Relaxed structures from a DFT study of Al on Si's site next to S on Si's site in Si (Fd-3m)

They can include metastable forms, forms that only their symmetry keeps from distorting, and reference structures, such as a clean host or a free molecule. Many lattices were held, and may come from another functional. Learned potentials proposed many of the starting structures, and made any amorphous part.

A supercell with the defect (1 Al, 1 S and 214 Si atoms, charge +1), relaxed in r2SCAN:
216
Lattice="16.3327 0 0 0 0 16.3327 0 -16.3327 0" pbc="T T T"
Si 0.68 -15.651 0.678
Si 6.131 -15.651 0.685
Si 11.569 -15.652 0.678
Si 3.403 -12.929 0.681
Si 8.848 -12.929 0.679
Si 14.29 -12.93 0.678
Si 0.68 -10.204 0.685
Si 6.125 -10.208 0.68
Si 11.567 -10.21 0.68
Si 3.403 -7.486 0.68
Si 8.847 -7.487 0.681
Si 14.29 -7.493 0.686
Si 0.681 -4.767 0.68
Si 6.125 -4.764 0.679
Si 11.567 -4.765 0.682
Si 3.405 -2.042 0.679
Si 8.843 -2.043 0.684
Si 14.289 -2.041 0.678
Si 4.766 -14.288 2.04
Si 10.208 -14.29 2.038
Si 15.653 -14.29 2.038
Si 2.044 -11.572 2.045
Si 7.487 -11.568 2.04
Si 12.93 -11.569 2.038
Si 4.765 -8.848 2.04
Si 10.208 -8.847 2.04
Si 15.652 -8.843 2.046
Si 2.042 -6.125 2.039
Si 7.487 -6.125 2.04
Si 12.928 -6.126 2.041
Si 4.765 -3.402 2.039
Si 10.212 -3.403 2.046
Si 15.65 -3.404 2.035
Si 2.044 -0.678 2.034
Si 7.483 -0.68 2.044
Si 12.93 -0.681 2.038
Si 3.402 -15.652 3.398
Si 8.842 -15.651 3.396
Si 14.283 -15.645 3.396
Si 0.676 -12.937 3.409
Si 6.125 -12.929 3.402
Si 11.566 -12.928 3.399
Si 3.403 -10.209 3.403
Si 8.847 -10.208 3.402
Si 14.29 -10.203 3.396
Si 0.684 -7.483 3.406
Si 6.127 -7.489 3.4
Si 11.568 -7.486 3.403
Si 3.41 -4.771 3.395
Si 8.848 -4.765 3.402
Si 14.292 -4.763 3.399
Si 0.68 -2.041 3.39
Si 6.123 -2.046 3.405
Si 11.576 -2.039 3.409
Si 2.043 -3.403 4.743
Si 15.652 -0.68 4.745
Si 2.05 -14.301 4.773
Si 7.487 -14.288 4.761
Si 12.925 -14.286 4.76
Si 4.764 -11.569 4.763
Si 10.208 -11.568 4.762
Si 15.651 -11.558 4.752
Si 2.042 -8.849 4.763
Si 7.488 -8.848 4.763
Si 12.928 -8.847 4.762
Si 4.767 -6.128 4.76
Si 10.209 -6.125 4.763
Si 15.642 -6.126 4.763
Si 7.489 -3.402 4.762
Si 12.941 -3.41 4.774
Si 4.767 -0.669 4.761
Si 10.197 -0.68 4.751
Si 6.129 -15.652 6.125
Si 0.641 -15.649 6.131
Si 11.546 -15.649 6.104
Si 3.399 -12.928 6.128
Si 8.846 -12.928 6.124
Si 14.287 -12.909 6.104
Si 0.681 -10.209 6.123
Si 6.125 -10.209 6.124
Si 11.567 -10.207 6.125
Si 3.409 -7.494 6.118
Si 8.848 -7.486 6.124
Si 14.291 -7.49 6.127
Si 0.709 -4.776 6.112
Si 6.132 -4.771 6.117
Si 11.567 -4.761 6.128
Si 3.417 -2.069 6.111
Si 8.848 -2.043 6.122
Si 14.289 -2.004 6.132
Si 15.627 -3.449 7.444
Si 2.088 -0.655 7.44
Si 4.755 -14.301 7.477
Si 10.206 -14.287 7.484
Si 15.631 -14.258 7.474
Si 2.039 -11.568 7.488
Si 7.482 -11.572 7.483
Si 12.927 -11.568 7.485
Si 15.65 -8.854 7.485
Si 4.765 -8.849 7.486
Si 10.212 -8.842 7.484
Si 2.043 -6.146 7.485
Si 7.488 -6.125 7.485
Si 12.941 -6.115 7.478
Si 4.785 -3.403 7.484
Si 10.207 -3.4 7.488
Si 7.493 -0.678 7.483
Si 12.896 -0.66 7.472
Si 8.85 -15.651 8.847
Si 14.267 -15.631 8.783
Si 0.679 -12.928 8.849
Si 11.565 -12.927 8.85
Si 3.404 -10.209 8.847
Si 8.842 -10.204 8.847
Si 14.289 -10.212 8.848
Si 0.679 -7.499 8.848
Si 6.121 -7.483 8.843
Si 3.415 -4.776 8.818
Si 8.847 -4.767 8.847
S 0.745 -2.103 8.782
Si 6.138 -2.041 8.847
Si 11.566 -2.041 8.848
Si 3.396 -15.649 8.886
Si 6.118 -12.937 8.851
Si 11.575 -7.48 8.852
Si 14.287 -4.759 8.888
Si 2.053 -14.258 10.229
Si 7.489 -14.29 10.207
Si 12.933 -14.294 10.195
Si 4.775 -11.558 10.209
Si 10.204 -11.565 10.206
Si 15.65 -11.57 10.21
Si 2.043 -8.854 10.21
Si 12.928 -8.851 10.208
Si 7.481 -8.843 10.208
Si 4.764 -6.125 10.218
Si 10.196 -6.136 10.209
Si 15.65 -6.145 10.21
Si 2.083 -3.448 10.232
Si 7.492 -3.404 10.21
Si 12.895 -3.416 10.23
Si 4.783 -0.68 10.208
Si 10.209 -0.678 10.209
Al 15.638 -0.667 10.223
Si 11.579 -15.656 11.565
Si 0.744 -15.631 11.593
Si 6.131 -15.645 11.577
Si 3.423 -12.909 11.573
Si 8.849 -12.93 11.57
Si 14.294 -12.942 11.565
Si 0.679 -10.212 11.571
Si 6.131 -10.203 11.57
Si 11.568 -10.212 11.571
Si 3.401 -7.49 11.569
Si 8.841 -7.493 11.57
Si 14.282 -7.495 11.578
Si 0.639 -4.759 11.573
Si 6.128 -4.763 11.568
Si 11.546 -4.786 11.574
Si 14.267 -2.107 11.593
Si 3.395 -2.004 11.571
Si 8.85 -2.041 11.571
Si 4.767 -14.286 12.935
Si 10.214 -14.295 12.925
Si 15.665 -14.294 12.927
Si 2.043 -11.568 12.933
Si 7.489 -11.569 12.93
Si 12.934 -11.576 12.926
Si 10.207 -8.85 12.931
Si 15.652 -8.851 12.931
Si 4.766 -8.847 12.932
Si 2.049 -6.115 12.919
Si 7.486 -6.126 12.932
Si 12.924 -6.128 12.935
Si 4.753 -3.41 12.919
Si 10.206 -3.403 12.934
Si 7.489 -0.681 12.93
Si 12.933 -0.693 12.927
Si 15.63 -3.416 12.965
Si 2.055 -0.66 12.964
Si 8.85 -15.652 14.291
Si 14.295 -15.656 14.281
Si 3.424 -15.649 14.314
Si 0.678 -12.927 14.295
Si 6.128 -12.928 14.294
Si 11.57 -12.933 14.29
Si 3.402 -10.207 14.293
Si 8.847 -10.21 14.292
Si 14.289 -10.212 14.292
Si 0.675 -7.48 14.285
Si 6.124 -7.486 14.292
Si 11.565 -7.491 14.295
Si 3.399 -4.761 14.293
Si 8.845 -4.764 14.293
Si 14.286 -4.786 14.314
Si 0.679 -2.041 14.294
Si 6.118 -2.039 14.284
Si 11.566 -2.04 14.294
Si 12.934 -14.295 15.646
Si 2.043 -8.842 15.648
Si 7.481 -3.403 15.648
Si 2.043 -14.287 15.653
Si 7.489 -14.29 15.652
Si 4.765 -11.568 15.652
Si 10.21 -11.57 15.65
Si 15.654 -11.565 15.656
Si 12.929 -8.85 15.653
Si 7.487 -8.847 15.652
Si 4.764 -6.125 15.651
Si 10.207 -6.125 15.653
Si 15.651 -6.136 15.664
Si 2.039 -3.4 15.653
Si 12.926 -3.403 15.654
Si 4.776 -0.68 15.663
Si 10.205 -0.682 15.655
Si 15.651 -0.678 15.651

A supercell with the defect (1 S and 215 Si atoms), relaxed in r2SCAN:
216
Lattice="16.3327 0 0 0 0 16.3327 0 -16.3327 0" pbc="T T T"
Si 0.682 -15.651 0.682
Si 6.126 -15.654 0.684
Si 11.568 -15.651 0.683
Si 3.4 -12.932 0.68
Si 8.847 -12.929 0.681
Si 14.292 -12.927 0.683
Si 0.679 -10.207 0.684
Si 6.124 -10.208 0.68
Si 11.569 -10.206 0.68
Si 3.403 -7.486 0.681
Si 8.848 -7.484 0.679
Si 14.292 -7.481 0.675
Si 0.682 -4.764 0.683
Si 6.127 -4.763 0.68
Si 11.571 -4.761 0.676
Si 3.406 -2.04 0.683
Si 8.852 -2.04 0.676
Si 14.292 -2.041 0.682
Si 4.763 -14.292 2.042
Si 10.207 -14.291 2.043
Si 15.652 -14.291 2.041
Si 2.041 -11.57 2.042
Si 7.486 -11.569 2.042
Si 12.93 -11.567 2.041
Si 4.764 -8.847 2.042
Si 10.209 -8.846 2.041
Si 15.652 -8.845 2.039
Si 2.042 -6.126 2.043
Si 7.487 -6.124 2.041
Si 12.932 -6.123 2.038
Si 4.765 -3.402 2.042
Si 10.21 -3.401 2.038
Si 15.653 -3.402 2.042
Si 2.042 -0.68 2.042
Si 7.488 -0.681 2.039
Si 12.931 -0.68 2.042
Si 3.401 -15.654 3.404
Si 8.843 -15.654 3.402
Si 14.291 -15.653 3.402
Si 0.679 -12.931 3.404
Si 6.124 -12.931 3.403
Si 11.57 -12.931 3.404
Si 3.402 -10.208 3.403
Si 8.847 -10.208 3.403
Si 14.29 -10.207 3.402
Si 0.679 -7.489 3.402
Si 6.124 -7.486 3.403
Si 11.57 -7.485 3.4
Si 3.402 -4.763 3.404
Si 8.847 -4.763 3.4
Si 14.29 -4.765 3.4
Si 0.679 -2.042 3.402
Si 6.125 -2.043 3.402
Si 11.567 -2.042 3.4
Si 2.041 -14.292 4.765
Si 7.485 -14.292 4.765
Si 12.932 -14.294 4.765
Si 4.764 -11.569 4.764
Si 10.209 -11.569 4.764
Si 15.652 -11.571 4.766
Si 2.041 -8.847 4.765
Si 7.486 -8.847 4.764
Si 12.93 -8.847 4.762
Si 4.763 -6.124 4.764
Si 10.208 -6.124 4.76
Si 15.653 -6.126 4.758
Si 2.039 -3.401 4.765
Si 7.486 -3.402 4.762
Si 12.927 -3.405 4.758
Si 4.761 -0.681 4.766
Si 10.205 -0.679 4.758
Si 15.65 -0.683 4.765
Si 0.678 -15.654 6.128
Si 6.123 -15.654 6.126
Si 11.569 -15.652 6.122
Si 3.401 -12.932 6.126
Si 8.848 -12.932 6.127
Si 14.288 -12.938 6.133
Si 0.679 -10.209 6.126
Si 6.124 -10.208 6.126
Si 11.57 -10.209 6.126
Si 3.4 -7.485 6.127
Si 8.847 -7.486 6.124
Si 14.292 -7.488 6.122
Si 0.68 -4.763 6.123
Si 6.124 -4.762 6.126
Si 11.568 -4.764 6.123
Si 3.394 -2.045 6.133
Si 8.844 -2.04 6.122
Si 14.285 -2.048 6.122
Si 4.762 -14.292 7.486
Si 10.213 -14.293 7.488
Si 15.658 -14.297 7.492
Si 2.041 -11.571 7.486
Si 7.485 -11.57 7.486
Si 12.932 -11.57 7.489
Si 4.763 -8.847 7.487
Si 10.207 -8.848 7.486
Si 15.652 -8.847 7.486
Si 2.04 -6.12 7.488
Si 7.484 -6.126 7.486
Si 12.927 -6.13 7.48
Si 4.763 -3.401 7.489
Si 10.202 -3.405 7.48
Si 15.637 -3.415 7.479
Si 2.035 -0.674 7.492
Si 7.486 -0.68 7.486
Si 12.916 -0.696 7.477
Si 3.4 -15.654 8.849
Si 8.846 -15.651 8.846
Si 14.192 -15.593 8.787
Si 0.678 -12.933 8.849
Si 6.124 -12.931 8.848
Si 11.569 -12.928 8.847
Si 3.401 -10.209 8.848
Si 8.844 -10.207 8.848
Si 14.291 -10.208 8.848
Si 0.682 -7.487 8.846
Si 6.125 -7.489 8.848
Si 11.568 -7.488 8.846
Si 3.404 -4.763 8.847
Si 8.844 -4.764 8.846
Si 14.288 -4.775 8.84
Si 0.739 -2.138 8.789
Si 6.125 -2.042 8.848
Si 11.557 -2.044 8.84
Si 2.035 -14.297 10.202
Si 7.486 -14.291 10.208
Si 12.917 -14.283 10.223
Si 4.762 -11.571 10.208
Si 10.206 -11.563 10.207
Si 15.65 -11.57 10.21
Si 2.042 -8.847 10.208
Si 7.488 -8.845 10.208
Si 12.93 -8.847 10.207
Si 4.769 -6.126 10.207
Si 10.216 -6.116 10.202
Si 15.654 -6.127 10.207
Si 2.049 -3.415 10.224
Si 7.485 -3.402 10.207
Si 12.942 -3.391 10.181
Si 4.763 -0.683 10.21
Si 10.205 -0.679 10.206
S 15.648 -0.686 10.213
Si 6.125 -15.653 11.569
Si 11.558 -15.646 11.572
Si 3.395 -12.938 11.572
Si 8.844 -12.927 11.568
Si 14.285 -12.928 11.575
Si 0.679 -10.208 11.569
Si 6.125 -10.208 11.571
Si 11.567 -10.206 11.57
Si 3.406 -7.488 11.568
Si 8.852 -7.481 11.568
Si 14.292 -7.488 11.569
Si 0.687 -4.775 11.572
Si 6.127 -4.765 11.57
Si 11.583 -4.75 11.567
Si 14.266 -2.067 11.595
Si 3.405 -2.048 11.576
Si 8.845 -2.041 11.569
Si 0.74 -15.594 11.667
Si 4.763 -14.294 12.928
Si 10.202 -14.286 12.933
Si 15.637 -14.284 12.943
Si 2.039 -11.57 12.928
Si 7.486 -11.568 12.93
Si 12.927 -11.563 12.933
Si 4.765 -8.847 12.93
Si 10.21 -8.844 12.928
Si 15.653 -8.847 12.93
Si 2.047 -6.13 12.933
Si 7.489 -6.123 12.928
Si 12.935 -6.118 12.925
Si 4.77 -3.405 12.933
Si 10.214 -3.398 12.925
Si 15.68 -3.391 12.919
Si 2.05 -0.696 12.944
Si 7.485 -0.68 12.93
Si 12.942 -0.654 12.919
Si 3.405 -15.652 14.291
Si 8.844 -15.651 14.292
Si 14.288 -15.646 14.303
Si 0.68 -12.929 14.291
Si 6.124 -12.931 14.29
Si 11.568 -12.929 14.292
Si 3.402 -10.209 14.29
Si 8.847 -10.206 14.291
Si 14.291 -10.206 14.293
Si 0.682 -7.488 14.292
Si 6.127 -7.485 14.291
Si 11.572 -7.482 14.289
Si 3.404 -4.764 14.292
Si 8.851 -4.761 14.289
Si 14.293 -4.75 14.277
Si 0.687 -2.044 14.303
Si 6.127 -2.042 14.293
Si 11.583 -2.04 14.277
Si 2.04 -14.293 15.647
Si 10.211 -6.122 15.649
Si 15.658 -6.117 15.644
Si 12.935 -3.397 15.646
Si 10.216 -0.675 15.644
Si 7.484 -14.291 15.653
Si 12.927 -14.286 15.658
Si 4.763 -11.57 15.651
Si 10.208 -11.566 15.652
Si 15.653 -11.564 15.654
Si 2.042 -8.848 15.654
Si 7.487 -8.846 15.652
Si 12.932 -8.844 15.65
Si 4.767 -6.124 15.652
Si 2.047 -3.405 15.658
Si 7.489 -3.401 15.65
Si 4.77 -0.679 15.655
Si 15.654 -0.679 15.655
